Relaxed structures from a DFT study of these cases:
- a 2-atom Au cluster on bare WC(0001), ending in W
- a single Au adatom on bare WC(0001), ending in W
- a 3-atom Au cluster on bare WC(0001), ending in W
- a 4-atom Au cluster on bare WC(0001), ending in W
- a 5-atom Au cluster on bare WC(0001), ending in W
- a 6-atom Au cluster on bare WC(0001), ending in W

They can include metastable forms and reference structures, such as a clean host or a free molecule. Learned potentials proposed many of the starting structures, and made any amorphous part.

A slab (Au5C36W48), relaxed in r2SCAN+rVV10 with the first 36 atoms held:
89
Lattice="10.0706 0 0 -5.0353 8.7213 0 0 0 27" pbc="T T F"
W 0 0 2
W 5.035 0 2
W 2.518 1.454 2
W 7.553 1.454 2
W 0 2.907 2
W 5.035 2.907 2
W -2.518 4.361 2
W 2.518 4.361 2
W 0 5.814 2
W 5.035 5.814 2
W -2.518 7.268 2
W 2.518 7.268 2
C 1.678 0 3.416
C 6.714 0 3.416
C -0.839 1.454 3.416
C 4.196 1.454 3.416
C 1.678 2.907 3.416
C 6.714 2.907 3.416
C -0.839 4.361 3.416
C 4.196 4.361 3.416
C -3.357 5.814 3.416
C 1.678 5.814 3.416
C -0.839 7.268 3.416
C 4.196 7.268 3.416
W 0 0 4.833
W 5.035 0 4.833
W 2.518 1.454 4.833
W 7.553 1.454 4.833
W 0 2.907 4.833
W 5.035 2.907 4.833
W -2.518 4.361 4.833
W 2.518 4.361 4.833
W 0 5.814 4.833
W 5.035 5.814 4.833
W -2.518 7.268 4.833
W 2.518 7.268 4.833
C 1.678 8.72 6.248
C -0.836 1.457 6.251
C 4.196 1.453 6.251
C 1.678 2.908 6.26
C 6.714 2.912 6.251
C -0.838 4.363 6.265
C 4.193 4.363 6.254
C -3.356 5.814 6.26
C 1.673 5.813 6.26
C -0.838 7.263 6.26
C 4.196 7.267 6.251
C -3.353 8.72 6.254
W 0.001 0 7.657
W 5.037 0 7.66
W 2.519 1.455 7.666
W 7.552 1.452 7.651
W 0.001 2.907 7.676
W 5.035 2.908 7.657
W -2.518 4.362 7.676
W 2.515 4.361 7.674
W -0.001 5.813 7.691
W 5.036 5.816 7.666
W -2.517 7.265 7.674
W 2.517 7.269 7.66
C 1.676 0.001 9.086
C 6.716 0.005 9.079
C 9.229 1.443 9.08
C 4.206 1.457 9.087
C 1.684 2.898 9.135
C 6.705 2.9 9.08
C -0.845 4.351 9.143
C 4.198 4.359 9.086
C 1.683 5.82 9.119
C 6.703 5.814 9.135
C -0.836 7.274 9.119
C 4.194 7.278 9.087
W 7.545 1.44 10.422
W 5.039 2.899 10.441
W 5.027 8.72 10.441
W 5.058 0.048 10.451
W 2.544 1.417 10.463
W -0.049 2.833 10.478
W 7.513 4.281 10.478
W 2.592 4.386 10.471
W 0.019 5.847 10.537
W 4.991 5.819 10.463
W -2.533 7.345 10.471
W 2.548 7.311 10.451
Au 1.684 2.916 12.552
Au -3.352 5.823 12.552
Au -0.811 7.266 12.65
Au -0.823 4.389 12.673
Au 1.662 5.838 12.65

A slab (Au5C36W48), relaxed in r2SCAN+rVV10 with the first 36 atoms held:
89
Lattice="10.0706 0 0 -5.0353 8.7213 0 0 0 27" pbc="T T F"
W 0 0 2
W 5.035 0 2
W 2.518 1.454 2
W 7.553 1.454 2
W 0 2.907 2
W 5.035 2.907 2
W -2.518 4.361 2
W 2.518 4.361 2
W 0 5.814 2
W 5.035 5.814 2
W -2.518 7.268 2
W 2.518 7.268 2
C 1.678 0 3.416
C 6.714 0 3.416
C -0.839 1.454 3.416
C 4.196 1.454 3.416
C 1.678 2.907 3.416
C 6.714 2.907 3.416
C -0.839 4.361 3.416
C 4.196 4.361 3.416
C -3.357 5.814 3.416
C 1.678 5.814 3.416
C -0.839 7.268 3.416
C 4.196 7.268 3.416
W 0 0 4.833
W 5.035 0 4.833
W 2.518 1.454 4.833
W 7.553 1.454 4.833
W 0 2.907 4.833
W 5.035 2.907 4.833
W -2.518 4.361 4.833
W 2.518 4.361 4.833
W 0 5.814 4.833
W 5.035 5.814 4.833
W -2.518 7.268 4.833
W 2.518 7.268 4.833
C 6.715 0 6.252
C -0.837 1.45 6.259
C 4.193 1.454 6.251
C 1.678 2.906 6.252
C 6.715 2.908 6.252
C -0.84 4.36 6.252
C 4.198 4.364 6.252
C -3.357 5.814 6.259
C 1.68 5.817 6.251
C -0.844 7.268 6.251
C 4.199 7.27 6.263
C -3.36 8.72 6.263
W 0 0 7.689
W 5.034 0.001 7.657
W 2.517 1.454 7.669
W 7.553 1.452 7.665
W 0.002 2.906 7.665
W 5.035 2.908 7.657
W -2.517 4.359 7.668
W 2.517 4.363 7.657
W -0.001 5.814 7.657
W 5.037 5.815 7.677
W -2.519 7.267 7.677
W 2.517 7.269 7.669
C 1.688 0.001 9.141
C 6.704 0.002 9.092
C -0.842 1.459 9.116
C 4.199 1.456 9.088
C 1.681 2.917 9.092
C 6.71 2.9 9.091
C -0.831 4.361 9.091
C 4.193 4.358 9.088
C -3.349 5.8 9.124
C 1.675 5.813 9.088
C -0.835 7.269 9.088
C 4.191 7.261 9.141
W 5.048 0.004 10.436
W 5.03 2.896 10.436
W 2.508 4.351 10.437
W 0.013 5.813 10.436
W -0.021 0.036 10.515
W 2.558 1.5 10.472
W 7.506 1.474 10.459
W 0.006 2.958 10.459
W -2.502 4.334 10.473
W 5.008 5.746 10.478
W -2.445 7.257 10.478
W 2.458 7.257 10.472
Au 1.734 0.061 12.605
Au -0.851 1.475 12.616
Au -3.323 5.756 12.605
Au 4.116 7.251 12.605
Au -4.212 7.296 14.678

A slab (Au5C36W48), relaxed in r2SCAN+rVV10 with the first 36 atoms held:
89
Lattice="10.0706 0 0 -5.0353 8.7213 0 0 0 27" pbc="T T F"
W 0 0 2
W 5.035 0 2
W 2.518 1.454 2
W 7.553 1.454 2
W 0 2.907 2
W 5.035 2.907 2
W -2.518 4.361 2
W 2.518 4.361 2
W 0 5.814 2
W 5.035 5.814 2
W -2.518 7.268 2
W 2.518 7.268 2
C 1.678 0 3.416
C 6.714 0 3.416
C -0.839 1.454 3.416
C 4.196 1.454 3.416
C 1.678 2.907 3.416
C 6.714 2.907 3.416
C -0.839 4.361 3.416
C 4.196 4.361 3.416
C -3.357 5.814 3.416
C 1.678 5.814 3.416
C -0.839 7.268 3.416
C 4.196 7.268 3.416
W 0 0 4.833
W 5.035 0 4.833
W 2.518 1.454 4.833
W 7.553 1.454 4.833
W 0 2.907 4.833
W 5.035 2.907 4.833
W -2.518 4.361 4.833
W 2.518 4.361 4.833
W 0 5.814 4.833
W 5.035 5.814 4.833
W -2.518 7.268 4.833
W 2.518 7.268 4.833
C -0.837 1.45 6.253
C 4.195 1.453 6.253
C 1.681 2.906 6.251
C 6.716 2.908 6.251
C -0.84 4.362 6.253
C 4.199 4.364 6.253
C -3.358 5.817 6.264
C 1.677 5.816 6.253
C -0.845 7.268 6.26
C 4.197 7.268 6.262
C -3.357 8.719 6.264
C 1.677 8.719 6.253
W 5.033 0 7.666
W 2.519 1.454 7.668
W 7.554 1.452 7.657
W 0.002 2.907 7.657
W 5.037 2.907 7.657
W -2.517 4.361 7.668
W 2.518 4.362 7.657
W -0.002 5.814 7.666
W 5.036 5.816 7.679
W -2.521 7.268 7.689
W 2.515 7.268 7.668
W -5.034 8.72 7.679
C 1.677 0.008 9.14
C 6.709 0.003 9.092
C -0.84 1.46 9.089
C 4.2 1.461 9.091
C 1.682 2.913 9.088
C 6.717 2.901 9.088
C -0.835 4.353 9.091
C 4.195 4.354 9.089
C 1.674 5.812 9.093
C 6.712 5.806 9.14
C -0.84 7.268 9.119
C 4.183 7.268 9.13
W 7.548 1.458 10.434
W -0.003 2.924 10.436
W 5.032 2.891 10.436
W 2.512 4.356 10.434
W 5.072 0.03 10.46
W 10.028 0.066 10.491
W 2.539 1.512 10.465
W 7.574 4.303 10.465
W 4.993 5.749 10.491
W 0.037 5.784 10.46
W -2.483 7.268 10.515
W 2.49 7.268 10.473
Au 1.653 0.089 12.613
Au 6.69 5.726 12.612
Au -0.767 7.267 12.618
Au 4.169 7.269 12.602
Au -2.566 7.269 14.674

A slab (Au5C36W48), relaxed in RPBE with the first 36 atoms held:
89
Lattice="10.0706 0 0 -5.0353 8.7213 0 0 0 27" pbc="T T F"
W 0 0 2
W 5.035 0 2
W 2.518 1.454 2
W 7.553 1.454 2
W 0 2.907 2
W 5.035 2.907 2
W -2.518 4.361 2
W 2.518 4.361 2
W 0 5.814 2
W 5.035 5.814 2
W -2.518 7.268 2
W 2.518 7.268 2
C 1.678 0 3.416
C 6.714 0 3.416
C -0.839 1.454 3.416
C 4.196 1.454 3.416
C 1.678 2.907 3.416
C 6.714 2.907 3.416
C -0.839 4.361 3.416
C 4.196 4.361 3.416
C -3.357 5.814 3.416
C 1.678 5.814 3.416
C -0.839 7.268 3.416
C 4.196 7.268 3.416
W 0 0 4.833
W 5.035 0 4.833
W 2.518 1.454 4.833
W 7.553 1.454 4.833
W 0 2.907 4.833
W 5.035 2.907 4.833
W -2.518 4.361 4.833
W 2.518 4.361 4.833
W 0 5.814 4.833
W 5.035 5.814 4.833
W -2.518 7.268 4.833
W 2.518 7.268 4.833
C 6.713 -0.001 6.267
C -0.836 1.457 6.27
C 4.197 1.453 6.27
C 1.678 2.908 6.277
C 6.715 2.912 6.27
C -0.838 4.363 6.282
C 4.192 4.362 6.272
C -3.356 5.814 6.277
C 1.673 5.813 6.278
C -0.838 7.263 6.278
C 4.196 7.268 6.27
C -3.353 8.719 6.272
W 0.002 0 7.694
W 2.519 1.454 7.7
W 7.553 1.454 7.689
W 0.001 2.909 7.711
W 5.035 2.909 7.694
W -2.517 4.363 7.711
W 2.513 4.361 7.709
W -0.001 5.812 7.726
W 5.035 5.815 7.7
W -2.516 7.264 7.709
W 2.516 7.269 7.697
W 0.002 8.72 7.697
C 6.717 0.005 9.132
C 9.232 1.449 9.139
C 4.204 1.455 9.14
C 6.709 2.906 9.139
C 4.192 4.359 9.143
C 4.194 7.276 9.14
C -3.356 8.717 9.143
C 1.684 2.898 9.178
C -0.842 4.357 9.196
C 1.676 5.817 9.174
C 6.703 5.815 9.178
C -0.836 7.267 9.174
W 5.053 0.041 10.515
W 2.54 1.426 10.527
W 7.546 1.442 10.492
W 5.036 2.899 10.508
W 2.571 4.374 10.543
W 5 5.82 10.527
W -2.533 7.321 10.543
W 2.544 7.304 10.515
W 5.028 8.718 10.508
W -0.032 2.849 10.551
W 7.519 4.303 10.552
W 0.015 5.841 10.627
Au 1.707 2.871 12.712
Au 6.669 5.821 12.712
Au -0.845 4.349 12.831
Au 1.705 5.868 12.796
Au -0.808 7.318 12.796

A slab (Au5C36W48), relaxed in PBEsol with the first 36 atoms held:
89
Lattice="10.0706 0 0 -5.0353 8.7213 0 0 0 27" pbc="T T F"
W 0 0 2
W 5.035 0 2
W 2.518 1.454 2
W 7.553 1.454 2
W 0 2.907 2
W 5.035 2.907 2
W -2.518 4.361 2
W 2.518 4.361 2
W 0 5.814 2
W 5.035 5.814 2
W -2.518 7.268 2
W 2.518 7.268 2
C 1.678 0 3.416
C 6.714 0 3.416
C -0.839 1.454 3.416
C 4.196 1.454 3.416
C 1.678 2.907 3.416
C 6.714 2.907 3.416
C -0.839 4.361 3.416
C 4.196 4.361 3.416
C -3.357 5.814 3.416
C 1.678 5.814 3.416
C -0.839 7.268 3.416
C 4.196 7.268 3.416
W 0 0 4.833
W 5.035 0 4.833
W 2.518 1.454 4.833
W 7.553 1.454 4.833
W 0 2.907 4.833
W 5.035 2.907 4.833
W -2.518 4.361 4.833
W 2.518 4.361 4.833
W 0 5.814 4.833
W 5.035 5.814 4.833
W -2.518 7.268 4.833
W 2.518 7.268 4.833
C -0.836 1.456 6.245
C 4.196 1.453 6.245
C 6.714 2.911 6.245
C 4.193 4.363 6.248
C 4.196 7.267 6.245
C -3.353 8.72 6.248
C 1.677 8.72 6.242
C 1.678 2.908 6.253
C -0.838 4.362 6.257
C -3.356 5.814 6.253
C 1.674 5.813 6.253
C -0.838 7.263 6.253
W 0.001 0 7.65
W 7.551 1.451 7.643
W 5.035 2.908 7.65
W 5.036 0.001 7.653
W 2.519 1.456 7.658
W 0.001 2.907 7.667
W -2.518 4.361 7.667
W 2.516 4.361 7.666
W -0.001 5.813 7.68
W 5.036 5.816 7.658
W -2.516 7.266 7.666
W 2.518 7.269 7.654
C 1.675 0.002 9.074
C 6.715 0.003 9.068
C 9.228 1.443 9.068
C 4.204 1.458 9.077
C 1.683 2.901 9.118
C 6.706 2.899 9.068
C -0.844 4.352 9.124
C 4.2 4.359 9.075
C 1.683 5.82 9.103
C 6.706 5.815 9.118
C -0.837 7.274 9.103
C 4.195 7.277 9.077
W 5.055 0.044 10.436
W 10.061 0 10.424
W 2.541 1.423 10.448
W 7.544 1.438 10.405
W 5.04 2.899 10.424
W 4.997 5.819 10.448
W 2.546 7.307 10.436
W -0.048 2.836 10.46
W 7.515 4.284 10.46
W 2.59 4.384 10.455
W 0.017 5.844 10.508
W -2.534 7.342 10.455
Au 1.672 2.932 12.526
Au -3.331 5.821 12.526
Au -0.825 4.385 12.644
Au 1.649 5.831 12.617
Au -0.812 7.251 12.617

A slab (Au5C36W48), relaxed in RPBE with the first 36 atoms held:
89
Lattice="10.0706 0 0 -5.0353 8.7213 0 0 0 27" pbc="T T F"
W 0 0 2
W 5.035 0 2
W 2.518 1.454 2
W 7.553 1.454 2
W 0 2.907 2
W 5.035 2.907 2
W -2.518 4.361 2
W 2.518 4.361 2
W 0 5.814 2
W 5.035 5.814 2
W -2.518 7.268 2
W 2.518 7.268 2
C 1.678 0 3.416
C 6.714 0 3.416
C -0.839 1.454 3.416
C 4.196 1.454 3.416
C 1.678 2.907 3.416
C 6.714 2.907 3.416
C -0.839 4.361 3.416
C 4.196 4.361 3.416
C -3.357 5.814 3.416
C 1.678 5.814 3.416
C -0.839 7.268 3.416
C 4.196 7.268 3.416
W 0 0 4.833
W 5.035 0 4.833
W 2.518 1.454 4.833
W 7.553 1.454 4.833
W 0 2.907 4.833
W 5.035 2.907 4.833
W -2.518 4.361 4.833
W 2.518 4.361 4.833
W 0 5.814 4.833
W 5.035 5.814 4.833
W -2.518 7.268 4.833
W 2.518 7.268 4.833
C 1.675 -0.001 6.281
C 6.715 0 6.271
C -0.837 1.449 6.277
C 4.193 1.454 6.27
C 1.678 2.906 6.271
C 6.714 2.907 6.271
C -0.839 4.36 6.271
C 4.198 4.365 6.271
C -3.357 5.814 6.277
C 1.68 5.817 6.27
C -0.844 7.268 6.271
C 4.198 7.27 6.281
W 5.034 0.001 7.693
W 2.516 1.454 7.705
W 7.553 1.451 7.7
W 0.002 2.906 7.7
W 5.035 2.908 7.693
W -2.517 4.359 7.702
W 2.518 4.363 7.693
W -0.001 5.815 7.693
W 5.037 5.816 7.713
W -2.52 7.268 7.713
W 2.518 7.269 7.705
W -5.035 8.72 7.726
C 6.707 0.003 9.145
C 4.197 1.455 9.141
C 1.679 2.915 9.145
C 6.711 2.9 9.143
C -0.832 4.359 9.143
C 4.196 4.361 9.143
C 1.677 5.814 9.141
C -0.839 7.268 9.143
C 1.682 -0.001 9.196
C -0.839 1.453 9.168
C -3.35 5.803 9.176
C 4.195 7.265 9.196
W 5.048 0.004 10.502
W 2.553 1.495 10.541
W 7.514 1.472 10.525
W 0.004 2.95 10.525
W 5.031 2.896 10.501
W -2.504 4.337 10.54
W 2.508 4.351 10.503
W 0.012 5.812 10.501
W 2.465 7.258 10.541
W -0.022 0.038 10.602
W 5.015 5.756 10.551
W -2.457 7.256 10.55
Au 1.764 0.066 12.755
Au -0.876 1.517 12.768
Au -3.306 5.726 12.751
Au 4.096 7.227 12.755
Au -4.205 7.283 14.9

A slab (Au5C36W48), relaxed in PBEsol with the first 36 atoms held:
89
Lattice="10.0706 0 0 -5.0353 8.7213 0 0 0 27" pbc="T T F"
W 0 0 2
W 5.035 0 2
W 2.518 1.454 2
W 7.553 1.454 2
W 0 2.907 2
W 5.035 2.907 2
W -2.518 4.361 2
W 2.518 4.361 2
W 0 5.814 2
W 5.035 5.814 2
W -2.518 7.268 2
W 2.518 7.268 2
C 1.678 0 3.416
C 6.714 0 3.416
C -0.839 1.454 3.416
C 4.196 1.454 3.416
C 1.678 2.907 3.416
C 6.714 2.907 3.416
C -0.839 4.361 3.416
C 4.196 4.361 3.416
C -3.357 5.814 3.416
C 1.678 5.814 3.416
C -0.839 7.268 3.416
C 4.196 7.268 3.416
W 0 0 4.833
W 5.035 0 4.833
W 2.518 1.454 4.833
W 7.553 1.454 4.833
W 0 2.907 4.833
W 5.035 2.907 4.833
W -2.518 4.361 4.833
W 2.518 4.361 4.833
W 0 5.814 4.833
W 5.035 5.814 4.833
W -2.518 7.268 4.833
W 2.518 7.268 4.833
C 6.715 0 6.246
C 4.194 1.454 6.245
C 1.678 2.906 6.246
C 6.714 2.907 6.247
C -0.84 4.36 6.247
C 4.198 4.364 6.246
C 1.68 5.817 6.245
C -0.843 7.268 6.246
C -0.837 1.45 6.253
C -3.357 5.814 6.253
C 4.198 7.269 6.256
C -3.359 8.72 6.256
W 5.035 0.001 7.65
W 5.035 2.907 7.65
W 0 5.815 7.65
W 0 -0.001 7.679
W 2.517 1.454 7.661
W 7.552 1.453 7.658
W 0.001 2.907 7.658
W -2.517 4.359 7.66
W 2.517 4.362 7.65
W 5.036 5.814 7.668
W -2.518 7.267 7.668
W 2.518 7.269 7.661
C 1.686 0 9.124
C 6.708 0.004 9.081
C -0.843 1.459 9.1
C 4.198 1.454 9.076
C 1.678 2.914 9.081
C 6.709 2.902 9.08
C -0.833 4.362 9.08
C 4.192 4.356 9.076
C -3.35 5.803 9.111
C 1.677 5.813 9.076
C -0.833 7.269 9.076
C 4.192 7.261 9.124
W 5.05 0.004 10.419
W 7.51 1.476 10.444
W 5.029 2.893 10.418
W 0.002 2.956 10.444
W 2.507 4.35 10.419
W 0.015 5.813 10.418
W -0.02 0.034 10.49
W 2.555 1.497 10.456
W -2.504 4.337 10.459
W 5.007 5.747 10.459
W -2.445 7.259 10.459
W 2.461 7.258 10.456
Au 1.725 0.054 12.579
Au -0.841 1.457 12.588
Au -3.332 5.772 12.576
Au 4.126 7.255 12.579
Au -4.212 7.297 14.643

A slab (Au6C36W48), relaxed in r2SCAN+rVV10 with the first 36 atoms held:
90
Lattice="10.0706 0 0 -5.0353 8.7213 0 0 0 27" pbc="T T F"
W 0 0 2
W 5.035 0 2
W 2.518 1.454 2
W 7.553 1.454 2
W 0 2.907 2
W 5.035 2.907 2
W -2.518 4.361 2
W 2.518 4.361 2
W 0 5.814 2
W 5.035 5.814 2
W -2.518 7.268 2
W 2.518 7.268 2
C 1.678 0 3.416
C 6.714 0 3.416
C -0.839 1.454 3.416
C 4.196 1.454 3.416
C 1.678 2.907 3.416
C 6.714 2.907 3.416
C -0.839 4.361 3.416
C 4.196 4.361 3.416
C -3.357 5.814 3.416
C 1.678 5.814 3.416
C -0.839 7.268 3.416
C 4.196 7.268 3.416
W 0 0 4.833
W 5.035 0 4.833
W 2.518 1.454 4.833
W 7.553 1.454 4.833
W 0 2.907 4.833
W 5.035 2.907 4.833
W -2.518 4.361 4.833
W 2.518 4.361 4.833
W 0 5.814 4.833
W 5.035 5.814 4.833
W -2.518 7.268 4.833
W 2.518 7.268 4.833
C 4.194 1.453 6.25
C 6.715 2.91 6.248
C 1.678 8.72 6.249
C 1.679 -0.001 6.253
C -0.835 1.457 6.256
C 1.676 2.907 6.259
C -0.836 4.361 6.262
C 4.193 4.363 6.251
C -3.356 5.813 6.257
C 1.675 5.815 6.258
C -0.838 7.263 6.258
C 4.195 7.268 6.253
W 0.001 0.001 7.665
W 5.035 0 7.66
W 2.516 1.456 7.667
W 7.553 1.452 7.655
W 0.001 2.907 7.682
W 5.036 2.907 7.654
W -2.516 4.361 7.671
W 2.516 4.361 7.669
W -0.001 5.814 7.684
W 5.036 5.815 7.664
W -2.518 7.266 7.669
W 2.516 7.268 7.665
C 1.676 0.005 9.09
C 6.712 0 9.081
C 9.231 1.444 9.108
C 4.199 1.457 9.084
C 1.688 2.904 9.132
C 6.709 2.902 9.076
C -0.84 4.359 9.129
C 4.2 4.357 9.078
C 1.681 5.82 9.118
C 6.706 5.81 9.127
C -0.84 7.276 9.113
C 4.196 7.273 9.092
W 7.509 1.431 10.432
W 5.049 2.904 10.431
W 5.054 0.05 10.452
W 2.557 1.427 10.469
W -0.037 2.888 10.512
W 7.518 4.301 10.472
W 2.599 4.372 10.455
W -0.006 5.834 10.517
W 4.993 5.809 10.464
W -2.533 7.338 10.452
W 2.546 7.295 10.468
W 5.031 8.685 10.464
Au -0.862 1.5 12.614
Au 1.644 2.905 12.596
Au -3.333 5.83 12.555
Au 1.673 5.836 12.625
Au -0.794 7.241 12.638
Au -0.82 4.372 12.78

A slab (Au6C36W48), relaxed in r2SCAN+rVV10 with the first 36 atoms held:
90
Lattice="10.0706 0 0 -5.0353 8.7213 0 0 0 27" pbc="T T F"
W 0 0 2
W 5.035 0 2
W 2.518 1.454 2
W 7.553 1.454 2
W 0 2.907 2
W 5.035 2.907 2
W -2.518 4.361 2
W 2.518 4.361 2
W 0 5.814 2
W 5.035 5.814 2
W -2.518 7.268 2
W 2.518 7.268 2
C 1.678 0 3.416
C 6.714 0 3.416
C -0.839 1.454 3.416
C 4.196 1.454 3.416
C 1.678 2.907 3.416
C 6.714 2.907 3.416
C -0.839 4.361 3.416
C 4.196 4.361 3.416
C -3.357 5.814 3.416
C 1.678 5.814 3.416
C -0.839 7.268 3.416
C 4.196 7.268 3.416
W 0 0 4.833
W 5.035 0 4.833
W 2.518 1.454 4.833
W 7.553 1.454 4.833
W 0 2.907 4.833
W 5.035 2.907 4.833
W -2.518 4.361 4.833
W 2.518 4.361 4.833
W 0 5.814 4.833
W 5.035 5.814 4.833
W -2.518 7.268 4.833
W 2.518 7.268 4.833
C 6.712 0.001 6.251
C -0.838 1.455 6.251
C 4.197 1.452 6.251
C 1.677 2.907 6.251
C 6.716 2.911 6.256
C -0.84 4.362 6.259
C 4.196 4.362 6.251
C -3.356 5.814 6.259
C 1.675 5.814 6.256
C -0.84 7.267 6.259
C 4.196 7.266 6.251
C -3.355 8.718 6.256
W 0.001 0 7.66
W 2.518 1.453 7.661
W 7.553 1.454 7.661
W -0.001 2.909 7.668
W 5.036 2.908 7.661
W -2.518 4.36 7.679
W 2.517 4.361 7.66
W 0 5.814 7.679
W 5.037 5.814 7.668
W -2.518 7.268 7.679
W 2.517 7.267 7.661
W -0.001 8.72 7.668
C 1.675 0.006 9.107
C 6.71 0 9.088
C -0.838 1.457 9.088
C 4.198 1.451 9.088
C 1.675 2.908 9.088
C 6.71 2.902 9.108
C -0.836 4.355 9.123
C 4.198 4.363 9.088
C 1.685 5.814 9.107
C 6.707 5.814 9.123
C -0.836 7.274 9.123
C 4.198 7.265 9.088
W 10.025 0.024 10.446
W 7.555 1.402 10.446
W 2.52 1.506 10.446
W 4.989 2.883 10.446
W 2.561 4.333 10.446
W 2.561 7.296 10.446
W 5.055 0.034 10.478
W 0.019 2.874 10.478
W 7.536 4.331 10.491
W 0.034 5.814 10.492
W 4.997 5.814 10.478
W -2.535 7.297 10.492
Au 6.733 2.941 12.592
Au 1.64 5.814 12.593
Au -3.338 8.688 12.593
Au -0.833 4.351 12.675
Au 6.702 5.815 12.675
Au -0.833 7.278 12.674

A slab (Au6C36W48), relaxed in r2SCAN+rVV10 with the first 36 atoms held:
90
Lattice="10.0706 0 0 -5.0353 8.7213 0 0 0 27" pbc="T T F"
W 0 0 2
W 5.035 0 2
W 2.518 1.454 2
W 7.553 1.454 2
W 0 2.907 2
W 5.035 2.907 2
W -2.518 4.361 2
W 2.518 4.361 2
W 0 5.814 2
W 5.035 5.814 2
W -2.518 7.268 2
W 2.518 7.268 2
C 1.678 0 3.416
C 6.714 0 3.416
C -0.839 1.454 3.416
C 4.196 1.454 3.416
C 1.678 2.907 3.416
C 6.714 2.907 3.416
C -0.839 4.361 3.416
C 4.196 4.361 3.416
C -3.357 5.814 3.416
C 1.678 5.814 3.416
C -0.839 7.268 3.416
C 4.196 7.268 3.416
W 0 0 4.833
W 5.035 0 4.833
W 2.518 1.454 4.833
W 7.553 1.454 4.833
W 0 2.907 4.833
W 5.035 2.907 4.833
W -2.518 4.361 4.833
W 2.518 4.361 4.833
W 0 5.814 4.833
W 5.035 5.814 4.833
W -2.518 7.268 4.833
W 2.518 7.268 4.833
C 4.198 4.364 6.249
C 6.714 0 6.252
C -0.837 1.45 6.257
C 4.194 1.452 6.251
C 1.679 2.904 6.251
C 6.715 2.909 6.251
C -0.84 4.361 6.252
C -3.355 5.816 6.26
C 1.679 5.817 6.251
C -0.844 7.268 6.257
C 4.196 7.27 6.26
C -3.358 8.719 6.263
W -0.001 0 7.685
W 5.034 0.001 7.662
W 2.517 1.452 7.67
W 7.553 1.454 7.662
W 0.002 2.906 7.662
W 5.036 2.908 7.654
W -2.517 4.362 7.669
W 2.518 4.362 7.654
W 0 5.814 7.662
W 5.036 5.815 7.672
W -2.518 7.267 7.685
W 2.518 7.269 7.669
C 1.679 0.001 9.147
C 6.709 0.004 9.091
C -0.843 1.46 9.112
C 4.198 1.457 9.087
C 1.68 2.911 9.087
C 6.711 2.906 9.087
C -0.834 4.359 9.091
C 4.194 4.357 9.079
C 1.679 5.811 9.087
C 6.713 5.801 9.128
C -0.832 7.268 9.112
C 4.184 7.261 9.128
W 5.028 2.897 10.429
W 2.512 4.35 10.429
W 5.077 0.03 10.451
W 10.041 0.031 10.502
W 2.556 1.521 10.477
W 7.504 1.476 10.453
W 0.005 2.958 10.451
W 7.563 4.319 10.48
W 4.998 5.749 10.465
W 0.044 5.784 10.453
W -2.476 7.258 10.502
W 2.476 7.255 10.48
Au 1.732 0.094 12.634
Au -0.828 1.456 12.606
Au 6.724 5.741 12.622
Au 4.127 7.24 12.622
Au -0.843 7.278 12.606
Au -4.162 7.327 14.684

A slab (Au6C36W48), relaxed in r2SCAN+rVV10 with the first 36 atoms held:
90
Lattice="10.0706 0 0 -5.0353 8.7213 0 0 0 27" pbc="T T F"
W 0 0 2
W 5.035 0 2
W 2.518 1.454 2
W 7.553 1.454 2
W 0 2.907 2
W 5.035 2.907 2
W -2.518 4.361 2
W 2.518 4.361 2
W 0 5.814 2
W 5.035 5.814 2
W -2.518 7.268 2
W 2.518 7.268 2
C 1.678 0 3.416
C 6.714 0 3.416
C -0.839 1.454 3.416
C 4.196 1.454 3.416
C 1.678 2.907 3.416
C 6.714 2.907 3.416
C -0.839 4.361 3.416
C 4.196 4.361 3.416
C -3.357 5.814 3.416
C 1.678 5.814 3.416
C -0.839 7.268 3.416
C 4.196 7.268 3.416
W 0 0 4.833
W 5.035 0 4.833
W 2.518 1.454 4.833
W 7.553 1.454 4.833
W 0 2.907 4.833
W 5.035 2.907 4.833
W -2.518 4.361 4.833
W 2.518 4.361 4.833
W 0 5.814 4.833
W 5.035 5.814 4.833
W -2.518 7.268 4.833
W 2.518 7.268 4.833
C -3.357 8.72 6.25
C -0.839 1.454 6.251
C 4.199 1.456 6.25
C 1.681 2.911 6.251
C 6.713 2.907 6.258
C -0.842 4.362 6.252
C 4.196 4.362 6.264
C 1.68 5.813 6.261
C 6.709 5.814 6.261
C -0.841 7.266 6.252
C 4.197 7.264 6.258
C 1.68 8.72 6.253
W 0.002 0.001 7.66
W 5.036 -0.001 7.657
W 2.518 1.454 7.653
W 7.554 1.454 7.665
W 0.001 2.908 7.657
W 5.036 2.907 7.674
W 2.518 4.362 7.679
W 7.551 4.36 7.672
W -0.001 5.816 7.666
W 5.033 5.814 7.687
W -2.519 7.269 7.665
W 2.517 7.266 7.672
C 1.681 0.01 9.083
C 4.197 1.445 9.082
C -0.829 1.459 9.087
C 1.675 2.898 9.084
C 6.722 2.895 9.121
C -0.839 4.357 9.085
C 4.194 4.353 9.147
C -3.353 5.817 9.129
C 1.664 5.819 9.132
C -0.839 7.273 9.09
C 4.197 7.279 9.111
C 1.674 8.72 9.088
W 2.511 1.439 10.429
W 0.01 2.898 10.439
W -0.012 8.718 10.439
W 0.015 0.046 10.45
W 7.574 1.428 10.467
W 5.015 2.838 10.473
W 2.469 4.294 10.496
W -2.454 4.356 10.465
W -0.042 5.814 10.463
W 5.04 5.853 10.507
W -2.487 7.318 10.467
W 2.504 7.339 10.47
Au 6.749 2.864 12.596
Au 4.13 4.294 12.637
Au 1.673 5.844 12.57
Au -3.284 5.879 12.611
Au 4.222 7.265 12.643
Au 5.885 4.388 14.678
